Relaxed crystal structures

BaScO2F (P4/mmm), relaxed in r2SCAN:
{"group": "P4/mmm", "cell": {"a": 4.164, "c": 4.16}, "sites": [["Ba", "1d", 0.5, 0.5, 0.5], ["Sc", "1a", 0, 0, 0], ["O", "2f", 0, 0.5, 0], ["F", "1b", 0, 0, 0.5]]}

KScOF2 (P4/mmm), relaxed in r2SCAN:
{"group": "P4/mmm", "cell": {"a": 4.205, "c": 3.993}, "sites": [["K", "1d", 0.5, 0.5, 0.5], ["Sc", "1a", 0, 0, 0], ["F", "2f", 0, 0.5, 0], ["O", "1b", 0, 0, 0.5]]}

ScOF (Imma), relaxed in r2SCAN:
{"group": "Imma", "cell": {"a": 4.049, "b": 4, "c": 10.355}, "sites": [["Sc", "4e", 0, 0.25, 0.1118], ["O", "4e", 0, 0.25, 0.918], ["F", "4e", 0, 0.25, 0.3283]]}

ScOF (I41md), relaxed in r2SCAN:
{"group": "I4_1md", "cell": {"a": 4.017, "c": 10.326}, "sites": [["Sc", "4a", 0, 0, 0], ["O", "4a", 0, 0, 0.1919], ["F", "4a", 0, 0, 0.7778]]}

Sc2UO6 (P-31m), relaxed in r2SCAN:
{"group": "P-31m", "cell": {"a": 5.297, "c": 4.627}, "sites": [["U", "1a", 0, 0, 0], ["Sc", "2d", "1/3", "2/3", 0.5], ["O", "6k", 0.3263, 0, 0.2578]]}

TlScOF2 (P4/mmm), relaxed in r2SCAN:
{"group": "P4/mmm", "cell": {"a": 4.262, "c": 4.039}, "sites": [["Tl", "1d", 0.5, 0.5, 0.5], ["Sc", "1a", 0, 0, 0], ["F", "2f", 0, 0.5, 0], ["O", "1b", 0, 0, 0.5]]}

TlScOF2 (P4/mmm), relaxed in PBEsol:
{"group": "P4/mmm", "cell": {"a": 4.235, "c": 4.032}, "sites": [["Tl", "1d", 0.5, 0.5, 0.5], ["Sc", "1a", 0, 0, 0], ["F", "2f", 0, 0.5, 0], ["O", "1b", 0, 0, 0.5]]}

Sc2UO5F2 (Cmmm), relaxed in r2SCAN:
{"group": "Cmmm", "cell": {"a": 6.278, "b": 11.774, "c": 4.1}, "sites": [["U", "2a", 0, 0, 0], ["Sc", "4i", 0, 0.2793, 0], ["O", "8p", 0.2105, 0.1362, 0], ["O", "2d", 0, 0, 0.5], ["F", "4j", 0, 0.2898, 0.5]]}

Sc2UO5F2 (P4/mmm), relaxed in r2SCAN:
{"group": "P4/mmm", "cell": {"a": 6.221, "c": 4.095}, "sites": [["U", "1a", 0, 0, 0], ["Sc", "2f", 0, 0.5, 0], ["O", "4j", 0.233, 0.233, 0], ["O", "1b", 0, 0, 0.5], ["F", "2e", 0, 0.5, 0.5]]}

PbScO2F (P4/mmm), relaxed in r2SCAN:
{"group": "P4/mmm", "cell": {"a": 4.139, "c": 4.039}, "sites": [["Pb", "1d", 0.5, 0.5, 0.5], ["Sc", "1a", 0, 0, 0], ["O", "2f", 0, 0.5, 0], ["F", "1b", 0, 0, 0.5]]}
